Relaxed surfaces of Hf2TiN3 (I4/mmm)

Miller indices refer to the conventional cell with roughly a = 3.2 Å, c = 13.4 Å. A slab's termination, or an adsorbate's site, needn't be the most stable one. Unless it was free, the lattice is the bulk crystal's, which may come from another functional.

A (110) slab (8 Hf, 12 N and 4 Ti atoms), relaxed in r2SCAN:
24
Lattice="4.4434 0 0 -2.2217 6.7061 0 0 0 21.6651" pbc="T T F"
N 2.222 0 7.497
N 0 2.226 7.457
N 2.222 4.48 7.457
Hf 2.222 2.161 7.576
Hf 0 4.545 7.576
Ti 0 0 7.708
Hf 0 2.14 9.743
N 2.222 2.242 9.671
N 0 4.464 9.671
Hf 2.222 4.566 9.743
N 0 0 9.766
Ti 2.222 0 9.758
Ti 0 0 11.907
N 2.222 0 11.899
Hf 2.222 2.14 11.922
Hf 0 4.566 11.922
N 0 2.242 11.994
N 2.222 4.464 11.994
Ti 2.222 0 13.957
Hf 0 2.161 14.089
Hf 2.222 4.545 14.089
N 0 0 14.168
N 2.222 2.226 14.208
N 0 4.48 14.208

A (110) slab with H added as an adsorbate (1 H, 16 Hf, 24 N and 8 Ti atoms), relaxed in r2SCAN with the first 24 atoms held:
49
Lattice="2.2217 6.7061 0 -8.8868 0 0 0 0 21.6651" pbc="T T F"
N -6.665 0 6.247
N -2.222 0 6.247
N -4.443 2.226 6.207
N 0 2.226 6.207
N -6.665 4.48 6.207
N -2.222 4.48 6.207
Hf -6.665 2.161 6.326
Hf -2.222 2.161 6.326
Hf -4.443 4.545 6.326
Hf 0 4.545 6.326
Ti -4.443 0 6.458
Ti 0 0 6.458
N -6.665 2.242 8.421
N -2.222 2.242 8.421
N -4.443 4.464 8.421
N 0 4.464 8.421
Ti -6.665 0 8.508
N -4.443 0 8.516
Ti -2.222 0 8.508
N 0 0 8.516
Hf -4.443 2.14 8.493
Hf 0 2.14 8.493
Hf -6.665 4.566 8.493
Hf -2.222 4.566 8.493
Ti -6.656 6.684 10.628
N -6.669 0.014 10.662
Hf -2.219 2.137 10.672
Hf -6.669 2.167 10.678
N -4.445 2.243 10.746
N -6.665 4.464 10.741
N -2.221 4.462 10.743
Hf -4.481 4.57 10.674
Hf 0.038 4.569 10.676
Ti -2.232 6.703 10.661
N 0.003 6.705 10.66
N -0.001 2.234 10.755
Ti -2.286 0.01 12.707
Ti -4.38 6.696 12.701
Hf -4.447 2.177 12.846
Hf 0.003 2.151 12.849
Hf -2.221 4.534 12.83
N -4.448 -0.001 12.923
N 0.002 0.004 12.866
N -6.67 2.206 12.917
N -4.441 4.475 12.924
N -0.005 4.479 12.917
N -2.217 2.23 12.955
Hf -6.669 4.569 13.1
H -6.67 4.489 14.993

A (110) slab with H added as an adsorbate (1 H, 16 Hf, 24 N and 8 Ti atoms), relaxed in r2SCAN with the first 24 atoms held:
49
Lattice="2.2217 6.7061 0 -8.8868 0 0 0 0 21.6651" pbc="T T F"
N -6.665 0 6.247
N -2.222 0 6.247
N -4.443 2.226 6.207
N 0 2.226 6.207
N -6.665 4.48 6.207
N -2.222 4.48 6.207
Hf -6.665 2.161 6.326
Hf -2.222 2.161 6.326
Hf -4.443 4.545 6.326
Hf 0 4.545 6.326
Ti -4.443 0 6.458
Ti 0 0 6.458
N -6.665 2.242 8.421
N -2.222 2.242 8.421
N -4.443 4.464 8.421
N 0 4.464 8.421
Ti -6.665 0 8.508
N -4.443 0 8.516
Ti -2.222 0 8.508
N 0 0 8.516
Hf -4.443 2.14 8.493
Hf 0 2.14 8.493
Hf -6.665 4.566 8.493
Hf -2.222 4.566 8.493
Ti -4.42 0.004 10.613
Ti 2.198 6.701 10.612
N -6.665 0 10.655
N -2.222 0 10.688
Hf -6.666 2.136 10.672
Hf -2.221 2.119 10.667
N -0.003 2.236 10.749
N -2.219 4.47 10.749
Hf -4.442 4.57 10.672
Hf -0.001 4.587 10.667
N -4.441 2.24 10.75
N -6.667 4.465 10.751
Ti -6.665 0 12.694
Hf -4.442 2.161 12.849
Hf -0.002 2.162 12.844
Hf -6.667 4.545 12.849
Hf -2.22 4.544 12.843
N -4.466 0.002 12.854
Ti -2.223 0 12.902
N -2.222 2.247 12.925
N 0 4.46 12.925
N -6.643 6.704 12.853
N -6.665 2.222 12.959
N -4.444 4.484 12.959
H 0 6.705 14.682

A (110) slab (16 Hf, 24 N and 8 Ti atoms), relaxed in HSE06+D4 with the first 24 atoms held:
48
Lattice="2.2217 6.7061 0 -8.8868 0 0 0 0 21.6651" pbc="T T F"
N -6.665 0 6.247
N -2.222 0 6.247
N -4.443 2.226 6.207
N 0 2.226 6.207
N -6.665 4.48 6.207
N -2.222 4.48 6.207
Hf -6.665 2.161 6.326
Hf -2.222 2.161 6.326
Hf -4.443 4.545 6.326
Hf 0 4.545 6.326
Ti -4.443 0 6.458
Ti 0 0 6.458
N -6.665 2.242 8.421
N -2.222 2.242 8.421
N -4.443 4.464 8.421
N 0 4.464 8.421
Ti -6.665 0 8.508
N -4.443 0 8.516
Ti -2.222 0 8.508
N 0 0 8.516
Hf -4.443 2.14 8.493
Hf 0 2.14 8.493
Hf -6.665 4.566 8.493
Hf -2.222 4.566 8.493
Ti -4.443 0 10.541
Ti 0 0 10.541
N -6.665 0 10.614
N -2.222 0 10.614
Hf -6.665 2.136 10.654
Hf -2.221 2.136 10.654
N -4.443 2.233 10.724
N 0 2.233 10.724
N -6.665 4.473 10.724
N -2.222 4.473 10.724
Hf -4.444 4.57 10.654
Hf 0 4.57 10.654
Ti -6.665 0 12.629
Ti -2.222 0 12.629
N -4.443 0 12.823
N 0 0 12.823
Hf -4.445 2.161 12.8
Hf -0.002 2.161 12.8
Hf -6.663 4.545 12.8
Hf -2.22 4.545 12.8
N -6.664 2.218 12.925
N -2.221 2.218 12.925
N -4.444 4.488 12.925
N -0.001 4.488 12.925

A (110) slab with H added as an adsorbate (1 H, 16 Hf, 24 N and 8 Ti atoms), relaxed in HSE06+D4 with the first 24 atoms held:
49
Lattice="2.2217 6.7061 0 -8.8868 0 0 0 0 21.6651" pbc="T T F"
N -6.665 0 6.247
N -2.222 0 6.247
N -4.443 2.226 6.207
N 0 2.226 6.207
N -6.665 4.48 6.207
N -2.222 4.48 6.207
Hf -6.665 2.161 6.326
Hf -2.222 2.161 6.326
Hf -4.443 4.545 6.326
Hf 0 4.545 6.326
Ti -4.443 0 6.458
Ti 0 0 6.458
N -6.665 2.242 8.421
N -2.222 2.242 8.421
N -4.443 4.464 8.421
N 0 4.464 8.421
Ti -6.665 0 8.508
N -4.443 0 8.516
Ti -2.222 0 8.508
N 0 0 8.516
Hf -4.443 2.14 8.493
Hf 0 2.14 8.493
Hf -6.665 4.566 8.493
Hf -2.222 4.566 8.493
Ti -4.452 0 10.538
N -6.656 0.016 10.628
N -2.229 0 10.625
Ti -6.657 6.685 10.56
Hf -2.214 2.134 10.655
Hf -6.671 2.167 10.658
N -4.442 2.231 10.721
N 0.001 2.234 10.731
N -6.665 4.467 10.723
N -2.222 4.478 10.721
Hf -4.485 4.577 10.654
Hf 0.042 4.573 10.657
Ti -2.279 0.015 12.641
Ti -4.383 6.7 12.632
N -4.446 0.001 12.83
N 0.003 0.008 12.79
Hf -4.443 2.177 12.806
Hf 0.001 2.154 12.813
Hf -2.222 4.536 12.793
N -6.669 2.201 12.885
N -2.213 2.23 12.925
N -4.438 4.478 12.892
N -0.006 4.482 12.879
Hf -6.661 4.571 13.045
H -6.67 4.511 14.947
